Relaxed structures from a DFT study of these cases:
- a (001) superlattice of perovskite SrTiO3 and LaAlO3; 1 and 1 cation planes in turn, stress-free
- perovskite LaAlO3; stress-free

They can include metastable forms, forms that only their symmetry keeps from distorting, and reference structures, such as a clean host or a free molecule. Many lattices were held, and may come from another functional. Learned potentials proposed many of the starting structures, and made any amorphous part.

A crystal, started in the perovskite structure (AlLaSrTiO6), relaxed in PBEsol with the lattice free:
{"group": "P4bm", "cell": {"a": 5.398, "c": 7.728}, "sites": [["Al", "2a", 0, 0, 0.2475], ["La", "2b", 0, 0.5, 0.4814], ["O", "2a", 0, 0, 0.4976], ["O", "2a", 0, 0, 0.9997], ["O", "4c", 0.2004, 0.7004, 0.7416], ["O", "4c", 0.2395, 0.2605, 0.2571], ["Sr", "2b", 0, 0.5, 0.0143], ["Ti", "2a", 0, 0, 0.7545]]}

A crystal, started in the perovskite structure (AlLaSrTiO6), relaxed in r2SCAN+rVV10 with the lattice free:
{"group": "P4bm", "cell": {"a": 5.409, "c": 7.731}, "sites": [["Al", "2a", 0, 0, 0.2471], ["La", "2b", 0, 0.5, 0.4812], ["O", "2a", 0, 0, 0.0003], ["O", "2a", 0, 0, 0.4968], ["O", "4c", 0.2043, 0.7043, 0.7423], ["O", "4c", 0.2418, 0.2582, 0.2562], ["Sr", "2b", 0, 0.5, 0.0143], ["Ti", "2a", 0, 0, 0.7554]]}

A crystal, started in the perovskite structure (AlLaSrTiO6), relaxed in LDA with the lattice free:
{"group": "P4bm", "cell": {"a": 5.351, "c": 7.667}, "sites": [["Al", "2a", 0, 0, 0.2471], ["La", "2b", 0, 0.5, 0.4814], ["O", "2a", 0, 0, 0.4974], ["O", "2a", 0, 0, 0], ["O", "4c", 0.1996, 0.6996, 0.7419], ["O", "4c", 0.2404, 0.2596, 0.2565], ["Sr", "2b", 0, 0.5, 0.0146], ["Ti", "2a", 0, 0, 0.7548]]}
